Relaxed structures: P63/mmc Mo2GaC(0001) on I4/mcm Mo2B(101)

7 cells of Mo2GaC(0001) on 3 of Mo2B(101), with [1-100] along [010]; the film is strained by +4.9% and +2.6% in the plane and −4.9% along its normal. The learned potential PET-MAD placed the film on the substrate, for up to three pairs of terminations. DFT then relaxed up to 6 Å on each side of the interface, with the rest of the substrate held and the rest of the film rigid, and the same atoms of each slab alone.

The interface (21 B, 14 C, 14 Ga and 70 Mo atoms), relaxed in r2SCAN+rVV10:
119
Lattice="-3.3442 4.4086 0 -7.0458 -8.8172 0 0 0 38.4" pbc="T T F"
Mo -9.338 -4.932 7.447
Mo -4.76 -4.931 7.447
Mo -3.526 -0.523 7.447
B -8.35 -2.828 7.749
B -3.772 -2.828 7.749
B -2.538 1.581 7.749
Mo -7.205 -6.59 7.885
Mo -5.971 -2.182 7.885
Mo -4.737 2.227 7.885
Mo -7.094 -4.273 9.064
Mo -5.86 0.136 9.064
Mo -1.282 0.136 9.064
B -9.331 -3.56 9.27
B -4.753 -3.56 9.27
B -3.519 0.849 9.27
Mo -4.916 -5.952 9.697
Mo -3.682 -1.543 9.697
Mo -2.448 2.866 9.697
Mo -7.244 -6.693 10.867
Mo -6.01 -2.284 10.867
Mo -4.776 2.125 10.867
B -6.147 -4.649 11.247
B -4.913 -0.241 11.247
B -0.335 -0.241 11.247
Mo -8.39 -4.036 11.456
Mo -3.813 -4.036 11.456
Mo -2.579 0.372 11.456
Mo -5.016 -6.099 12.68
Mo -3.782 -1.69 12.68
Mo -2.549 2.719 12.68
B -7.305 -5.541 12.969
B -6.071 -1.133 12.969
B -1.493 -1.133 12.969
Mo -7.386 -7.896 13.258
Mo -6.152 -3.487 13.258
Mo -4.918 0.921 13.258
Mo -8.481 -4.159 14.482
Mo -3.866 -4.106 14.468
Mo -2.655 0.274 14.486
B -7.321 -2.064 14.726
B -2.717 -2.069 14.789
B -8.6 -6.518 14.897
Mo -6.278 -5.937 15.051
Mo -4.994 -1.508 15.062
Mo -3.805 2.922 15.084
Mo -6.264 -3.579 16.165
Mo -7.447 -7.968 16.338
Mo -5.006 0.839 16.287
B -8.528 -2.97 16.499
B -2.683 1.481 16.456
B -4.013 -3.024 16.576
Mo -7.356 -0.968 16.787
Mo -2.806 -0.941 16.9
Mo -8.608 -5.325 16.973
Mo -6.302 -5.929 18.109
B -5.1 -3.908 18.12
Mo -5.143 -1.631 18.088
Mo -3.891 2.791 18.154
Mo -7.377 -3.289 18.449
B -3.985 0.334 18.533
Mo -1.738 1.017 18.504
Mo -2.892 -3.381 18.554
B -9.73 -3.94 18.651
Mo -8.271 -5.48 20.339
Mo -3.162 -1.386 20.254
Mo -5.511 -3.704 20.384
Mo -8.699 -2.497 20.54
Mo -6.001 -0.625 20.546
Mo -3.697 1.426 20.538
Mo -0.609 0.128 20.635
C -4.506 -5.201 21.531
C -7.41 -3.917 21.532
C -7.122 -6.927 21.615
C -4.877 -2.038 21.567
C -5.479 1.231 21.556
C -2.481 -0.025 21.696
C -2.895 3.029 21.681
Mo -6.342 -5.301 22.692
Mo -3.818 -3.437 22.678
Mo -6.75 -2.278 22.667
Mo -1.404 -1.562 22.746
Mo -4.308 -0.321 22.718
Mo -1.799 1.635 22.748
Mo -9.225 -4.105 22.755
Ga -8.153 -5.543 24.735
Ga -5.663 -3.654 24.735
Ga -8.58 -2.394 24.735
Ga -3.172 -1.764 24.735
Ga -6.089 -0.505 24.735
Ga -0.681 0.125 24.735
Ga -3.599 1.385 24.735
Mo -6.346 -5.34 26.721
Mo -9.264 -4.08 26.721
Mo -3.855 -3.451 26.721
Mo -6.773 -2.191 26.721
Mo -1.365 -1.561 26.721
Mo -4.282 -0.302 26.721
Mo -1.791 1.588 26.721
C -7.032 -7.023 27.838
C -4.542 -5.133 27.838
C -7.459 -3.874 27.838
C -4.968 -1.984 27.838
C -2.477 -0.095 27.838
C -5.395 1.165 27.838
C -2.904 3.054 27.838
Mo -8.146 -5.553 28.951
Mo -5.656 -3.664 28.951
Mo -8.573 -2.404 28.951
Mo -3.165 -1.774 28.951
Mo -6.082 -0.515 28.951
Mo -0.674 0.115 28.951
Mo -3.591 1.375 28.951
Ga -6.33 -5.342 30.982
Ga -9.248 -4.083 30.982
Ga -3.84 -3.453 30.982
Ga -6.757 -2.193 30.982
Ga -1.349 -1.563 30.982
Ga -4.266 -0.304 30.982
Ga -1.775 1.586 30.982

The strained slab of P63/mmc Mo2GaC(0001) alone (14 C, 14 Ga and 28 Mo atoms), relaxed in r2SCAN+rVV10:
56
Lattice="-3.3442 4.4086 0 -7.0458 -8.8172 0 0 0 24" pbc="T T F"
Mo -8.189 -5.555 6.767
Mo -5.698 -3.665 6.767
Mo -8.616 -2.406 6.767
Mo -3.207 -1.776 6.767
Mo -6.125 -0.516 6.767
Mo -0.717 0.114 6.767
Mo -3.634 1.373 6.767
C -7.072 -7.027 7.793
C -4.581 -5.138 7.793
C -7.499 -3.878 7.793
C -5.008 -1.989 7.793
C -2.517 -0.1 7.793
C -5.434 1.16 7.793
C -2.944 3.049 7.793
Mo -6.379 -5.355 8.948
Mo -9.297 -4.096 8.948
Mo -3.888 -3.466 8.948
Mo -6.806 -2.206 8.948
Mo -1.397 -1.576 8.948
Mo -4.315 -0.317 8.948
Mo -1.824 1.573 8.948
Ga -8.192 -5.552 10.948
Ga -5.701 -3.663 10.948
Ga -8.619 -2.403 10.948
Ga -3.211 -1.774 10.948
Ga -6.128 -0.514 10.948
Ga -0.72 0.116 10.948
Ga -3.637 1.375 10.948
Mo -6.385 -5.349 12.935
Mo -9.302 -4.09 12.935
Mo -3.894 -3.46 12.935
Mo -6.812 -2.2 12.935
Mo -1.403 -1.57 12.935
Mo -4.321 -0.311 12.935
Mo -1.83 1.579 12.935
C -7.071 -7.032 14.052
C -4.58 -5.143 14.052
C -7.498 -3.883 14.052
C -5.007 -1.994 14.052
C -2.516 -0.104 14.052
C -5.434 1.155 14.052
C -2.943 3.045 14.052
Mo -8.185 -5.562 15.164
Mo -5.694 -3.673 15.164
Mo -8.612 -2.413 15.164
Mo -3.203 -1.784 15.164
Mo -6.121 -0.524 15.164
Mo -0.713 0.106 15.164
Mo -3.63 1.365 15.164
Ga -6.369 -5.352 17.196
Ga -9.287 -4.092 17.196
Ga -3.878 -3.462 17.196
Ga -6.796 -2.203 17.196
Ga -1.387 -1.573 17.196
Ga -4.305 -0.313 17.196
Ga -1.814 1.576 17.196

The interface (21 B, 14 C, 14 Ga and 70 Mo atoms), relaxed in r2SCAN+rVV10:
119
Lattice="-3.3442 4.4086 0 -7.0458 -8.8172 0 0 0 38.4" pbc="T T F"
Mo -9.338 -4.932 7.625
Mo -4.76 -4.931 7.625
Mo -3.526 -0.523 7.625
B -8.35 -2.828 7.927
B -3.772 -2.828 7.927
B -2.538 1.581 7.927
Mo -7.205 -6.59 8.063
Mo -5.971 -2.182 8.063
Mo -4.737 2.227 8.063
Mo -7.094 -4.273 9.243
Mo -5.86 0.136 9.243
Mo -1.282 0.136 9.243
B -9.331 -3.56 9.448
B -4.753 -3.56 9.448
B -3.519 0.849 9.448
Mo -4.916 -5.952 9.876
Mo -3.682 -1.543 9.876
Mo -2.448 2.866 9.876
Mo -7.244 -6.693 11.045
Mo -6.01 -2.284 11.045
Mo -4.776 2.125 11.045
B -6.147 -4.649 11.425
B -4.913 -0.241 11.425
B -0.335 -0.241 11.425
Mo -8.39 -4.036 11.635
Mo -3.813 -4.036 11.635
Mo -2.579 0.372 11.635
Mo -5.016 -6.099 12.858
Mo -3.782 -1.69 12.858
Mo -2.549 2.719 12.858
B -7.305 -5.541 13.147
B -6.071 -1.133 13.147
B -1.493 -1.133 13.147
Mo -7.386 -7.896 13.436
Mo -6.152 -3.487 13.436
Mo -4.918 0.921 13.436
Mo -8.46 -4.083 14.679
Mo -3.882 -4.093 14.69
Mo -2.64 0.318 14.664
B -8.474 -6.415 14.873
B -7.253 -2.008 14.899
B -2.663 -2.014 14.86
Mo -3.741 2.887 15.248
Mo -6.22 -5.917 15.265
Mo -4.984 -1.523 15.257
Mo -7.524 -7.959 16.406
Mo -6.284 -3.534 16.425
Mo -5.054 0.85 16.392
B -2.792 1.328 16.836
B -8.624 -3.062 16.874
B -4.052 -3.039 16.878
Mo -8.599 -5.401 17.021
Mo -2.77 -1.015 16.997
Mo -7.368 -0.975 17.07
Mo -6.374 -5.91 18.242
Mo -3.852 2.883 18.212
B -9.678 -3.823 18.314
Mo -5.102 -1.487 18.305
B -3.815 0.56 18.255
B -5.087 -3.808 18.357
Mo -7.43 -3.363 18.811
Mo -2.761 -3.371 18.756
Mo -1.615 0.953 18.782
Ga -8.689 -5.62 20.081
Ga -6.257 -7.59 20.426
Ga -6.84 -1.26 20.368
Ga -1.771 -1.08 20.44
Ga -4.039 0.642 20.386
Ga -6.185 -4.779 20.592
Ga -4.38 -2.703 20.566
Mo -7.486 -3.196 22.406
Mo -2.103 -2.625 22.474
Mo -2.536 0.508 22.492
Mo -2.955 3.724 22.454
Mo -7.09 -6.351 22.554
Mo -4.581 -4.464 22.563
Mo -5.025 -1.312 22.599
C -8.216 -4.851 23.549
C -3.646 2.039 23.541
C -5.284 -6.169 23.585
C -5.741 -2.991 23.611
C -3.193 -1.113 23.597
C -6.129 0.151 23.649
C -0.725 0.74 23.567
Mo -6.421 -4.667 24.712
Mo -9.314 -3.43 24.696
Mo -3.895 -2.79 24.736
Mo -6.845 -1.548 24.737
Mo -1.402 -0.925 24.715
Mo -4.319 0.386 24.735
Mo -1.853 2.249 24.674
Ga -7.082 -6.369 26.707
Ga -4.591 -4.479 26.707
Ga -7.509 -3.22 26.707
Ga -2.1 -2.59 26.707
Ga -5.018 -1.33 26.707
Ga -2.527 0.559 26.707
Ga -2.954 3.708 26.707
Mo -6.396 -4.685 28.71
Mo -9.314 -3.425 28.71
Mo -3.905 -2.796 28.71
Mo -6.823 -1.536 28.71
Mo -1.415 -0.906 28.71
Mo -4.332 0.353 28.71
Mo -1.841 2.243 28.71
C -5.283 -6.155 29.893
C -8.201 -4.895 29.893
C -5.71 -3.006 29.893
C -3.219 -1.117 29.893
C -6.137 0.143 29.893
C -0.729 0.773 29.893
C -3.646 2.033 29.893
Mo -7.091 -6.358 30.853
Mo -4.6 -4.469 30.853
Mo -7.518 -3.209 30.853
Mo -2.109 -2.579 30.853
Mo -5.027 -1.32 30.853
Mo -2.536 0.57 30.853
Mo -2.963 3.719 30.853

The strained slab of P63/mmc Mo2GaC(0001) alone (14 C, 14 Ga and 28 Mo atoms), relaxed in r2SCAN+rVV10:
56
Lattice="-3.3442 4.4086 0 -7.0458 -8.8172 0 0 0 24" pbc="T T F"
Ga -6.423 -4.641 6.782
Ga -9.341 -3.381 6.782
Ga -3.932 -2.751 6.782
Ga -6.85 -1.492 6.782
Ga -1.442 -0.862 6.782
Ga -4.359 0.398 6.782
Ga -1.868 2.287 6.782
Mo -7.102 -6.336 8.833
Mo -4.611 -4.447 8.833
Mo -7.528 -3.187 8.833
Mo -2.12 -2.557 8.833
Mo -5.038 -1.297 8.833
Mo -2.547 0.592 8.833
Mo -2.974 3.741 8.833
C -5.297 -6.128 9.931
C -8.214 -4.868 9.931
C -5.724 -2.979 9.931
C -3.233 -1.089 9.931
C -6.15 0.17 9.931
C -0.742 0.8 9.931
C -3.66 2.06 9.931
Mo -6.412 -4.657 11.044
Mo -9.33 -3.397 11.044
Mo -3.921 -2.767 11.044
Mo -6.839 -1.508 11.044
Mo -1.431 -0.878 11.044
Mo -4.348 0.382 11.044
Mo -1.857 2.271 11.044
Ga -7.094 -6.348 13.049
Ga -4.603 -4.459 13.049
Ga -7.521 -3.199 13.049
Ga -2.113 -2.569 13.049
Ga -5.03 -1.31 13.049
Ga -2.539 0.58 13.049
Ga -2.966 3.729 13.049
Mo -6.409 -4.664 15.052
Mo -9.326 -3.405 15.052
Mo -3.918 -2.775 15.052
Mo -6.835 -1.515 15.052
Mo -1.427 -0.885 15.052
Mo -4.344 0.374 15.052
Mo -1.854 2.264 15.052
C -5.296 -6.134 16.235
C -8.213 -4.875 16.235
C -5.722 -2.985 16.235
C -3.232 -1.096 16.235
C -6.149 0.164 16.235
C -0.741 0.794 16.235
C -3.658 2.053 16.235
Mo -7.103 -6.337 17.195
Mo -4.612 -4.448 17.195
Mo -7.53 -3.188 17.195
Mo -2.122 -2.559 17.195
Mo -5.039 -1.299 17.195
Mo -2.548 0.59 17.195
Mo -2.975 3.739 17.195
